Relaxed surfaces of SISc4C2 (R-3m)

Miller indices refer to the conventional cell with roughly a = 3.5 Å, c = 38.0 Å. A slab's termination, or an adsorbate's site, needn't be the most stable one. Unless it was free, the lattice is the bulk crystal's, which may come from another functional.

A (0001) slab (4 C, 2 I, 2 S and 8 Sc atoms), relaxed in r2SCAN:
16
Lattice="3.5291 0 0 0 6.1125 0 0 0 27.5752" pbc="T T F"
I 0 6.015 7.549
Sc 1.765 0.951 9.781
Sc 0 4.132 9.852
C 0 2.046 10.791
C 1.765 5.086 10.861
Sc 1.765 3.039 12.13
Sc 0 0.008 12.177
S 1.765 1.019 13.788
S 0 4.075 13.788
Sc 0 2.029 15.398
Sc 1.765 5.111 15.445
C 1.765 3.064 16.714
C 0 6.104 16.784
Sc 0 4.018 17.723
Sc 1.765 1.086 17.794
I 0 2.135 20.027

A (01-18) slab (10 C, 5 I, 5 S and 20 Sc atoms), relaxed in r2SCAN:
40
Lattice="3.5291 0 0 0 15.0693 0 0 0 26.0347" pbc="T T F"
I 1.765 5.934 7.07
Sc 0 3.146 7.591
S 1.765 13.337 7.727
C 1.765 1.888 7.899
Sc 0 11.377 8.045
Sc 0 0.148 8.107
C 1.765 9.815 8.187
Sc 0 8.388 8.285
Sc 1.765 1.635 10.121
I 0 4.332 10.249
C 0 0.227 10.368
Sc 1.765 9.792 10.442
C 0 8.129 10.537
S 0 11.746 10.5
Sc 1.765 13.665 10.518
Sc 1.765 6.751 10.848
Sc 0 0.016 12.641
C 1.765 13.694 12.948
I 1.765 2.576 13.017
Sc 0 8.164 12.959
S 1.765 10.11 13.017
C 1.765 6.527 13.087
Sc 0 12.057 13.076
Sc 0 5.136 13.393
Sc 1.765 13.47 15.186
Sc 1.765 6.556 15.516
S 0 8.475 15.535
C 0 12.092 15.497
Sc 1.765 10.429 15.593
C 0 4.925 15.667
I 0 0.82 15.786
Sc 1.765 3.517 15.914
Sc 0 11.833 17.749
C 1.765 10.406 17.847
Sc 0 5.003 17.928
Sc 0 8.844 17.99
C 1.765 3.264 18.135
S 1.765 6.884 18.308
Sc 0 2.005 18.444
I 1.765 14.287 18.964

A (01-15) slab (8 C, 4 I, 4 S and 16 Sc atoms), relaxed in r2SCAN with the first 11 atoms held:
32
Lattice="3.5291 0 0 1.7645 13.6604 0 0 0 26.1826" pbc="T T F"
Sc 3.529 10.994 11.366
S 1.765 9.102 11.704
Sc 3.529 7.21 12.041
C 1.765 5.598 12.491
I 1.765 1.702 13.122
Sc 3.529 4.283 13.061
Sc 1.765 12.782 13.183
C 3.529 11.467 13.752
Sc 1.765 9.854 14.202
S 3.529 7.962 14.54
Sc 1.765 6.07 14.877
I 1.765 2.558 5.744
Sc 3.529 1.009 7.409
C 3.529 13.513 8.216
S 3.529 10.074 8.706
Sc 1.765 11.974 8.713
Sc 1.765 8.244 9.368
I 3.529 2.916 9.763
C 3.529 6.775 9.84
Sc 1.765 5.417 10.244
Sc 1.765 0.241 10.348
C 1.765 12.555 10.926
C 3.529 4.515 15.317
Sc 1.765 3.187 15.875
Sc 3.529 11.635 15.995
C 1.765 10.289 16.408
I 3.529 0.464 16.548
Sc 3.529 8.811 16.872
Sc 3.529 5.127 17.502
S 1.765 6.998 17.558
C 1.765 3.523 18.09
Sc 3.529 2.472 18.736

A (0 1 -1 11) slab (20 C, 10 I, 10 S and 40 Sc atoms), relaxed in r2SCAN:
80
Lattice="7.0582 0 0 1.7645 16.9187 0 0 0 26.3485" pbc="T T F"
I 6.978 14.847 6.827
I 5.312 11.116 7.282
Sc 8.748 16.793 8.249
Sc 5.341 16.79 8.257
C 1.751 1.219 8.36
C 5.287 1.296 8.435
Sc 3.526 2.812 8.519
Sc 7.049 2.811 8.513
S 1.76 4.728 8.515
S 5.289 4.729 8.511
Sc 3.581 9.424 8.98
Sc 6.999 9.415 8.977
Sc 3.529 6.466 9.209
Sc 7.052 6.461 9.215
C 1.766 8.182 9.213
I 1.911 12.456 9.201
C 5.292 8.111 9.293
Sc 7.09 14.684 10.397
C 1.755 16.109 10.413
C 5.292 16.068 10.39
Sc 3.498 14.684 10.475
Sc 1.755 0.826 10.577
Sc 5.291 0.86 10.629
S 3.517 2.741 11.001
S 7.062 2.741 10.996
Sc 1.753 4.61 11.361
Sc 5.299 4.603 11.356
Sc 1.759 7.679 11.395
Sc 5.295 7.651 11.437
C 3.519 6.235 11.464
C 7.063 6.237 11.473
I 3.554 10.278 11.832
I 7.051 10.3 11.816
Sc 1.765 12.689 12.647
C 3.53 14.103 12.62
C 7.062 14.099 12.594
Sc 5.3 12.682 12.705
Sc 5.304 15.729 12.749
Sc 1.753 15.743 12.77
S 1.77 0.722 13.159
S 5.288 0.726 13.19
Sc 3.518 2.637 13.6
Sc 7.069 2.624 13.579
Sc 3.523 5.684 13.643
C 5.293 4.263 13.728
Sc 7.058 5.678 13.702
C 1.76 4.267 13.754
I 1.772 8.067 14.532
I 5.269 8.088 14.517
Sc 3.528 10.715 14.912
C 1.76 12.129 14.875
C 5.304 12.131 14.885
Sc 7.063 10.688 14.953
Sc 3.523 13.763 14.993
Sc 7.07 13.756 14.988
S 5.305 15.625 15.348
S 1.761 15.626 15.353
Sc 1.767 0.588 15.719
Sc 5.303 0.622 15.771
C 7.067 2.257 15.936
Sc 5.324 3.683 15.874
C 3.531 2.299 15.958
Sc 1.733 3.683 15.951
I 6.912 5.911 17.148
C 7.057 10.185 17.136
C 3.531 10.255 17.055
Sc 1.771 11.905 17.134
Sc 5.294 11.901 17.14
Sc 5.242 8.942 17.368
Sc 1.823 8.951 17.372
S 3.534 13.638 17.838
S 7.062 13.639 17.833
Sc 1.773 15.555 17.836
Sc 5.297 15.555 17.83
C 1.771 0.151 17.914
C 5.307 0.228 17.989
Sc 3.482 1.577 18.092
Sc 7.133 1.573 18.1
I 3.511 7.25 19.066
I 1.844 3.519 19.522

A (0 1 -1 11) slab (10 C, 5 I, 5 S and 20 Sc atoms), relaxed in r2SCAN with the first 13 atoms held:
40
Lattice="3.5291 0 0 1.7645 16.9187 0 0 0 25.6364" pbc="T T F"
S 3.529 2.748 10.885
Sc 1.765 4.644 11.201
Sc 1.765 7.744 11.222
C 3.529 6.314 11.317
I 3.529 10.195 12.029
C 3.529 14.077 12.742
Sc 1.765 12.647 12.837
Sc 1.765 15.747 12.858
S 1.765 0.724 13.174
Sc 3.529 2.62 13.491
Sc 3.529 5.719 13.511
C 1.765 4.289 13.607
I 1.765 8.171 14.319
I 3.529 14.786 6.979
Sc 1.765 16.697 8.24
C 1.765 1.271 8.401
Sc 3.529 2.763 8.417
S 1.765 4.778 8.408
Sc 3.529 6.568 9.046
C 1.765 8.312 9.116
Sc 3.529 9.619 9.076
I 1.765 12.189 9.264
Sc 3.529 14.636 10.476
C 1.765 16.059 10.461
Sc 1.765 0.822 10.578
Sc 3.529 10.699 15.039
C 1.765 12.126 15.028
Sc 3.529 13.756 15.132
S 1.765 15.647 15.423
Sc 1.765 0.653 15.732
Sc 1.765 3.76 15.802
C 3.529 2.323 15.88
Sc 1.765 8.791 17.216
C 3.529 10.091 17.172
I 3.529 6.05 17.268
Sc 1.765 11.829 17.268
S 3.529 13.642 17.933
Sc 1.765 15.604 17.889
C 1.765 0.289 17.983
Sc 3.529 1.656 18.028
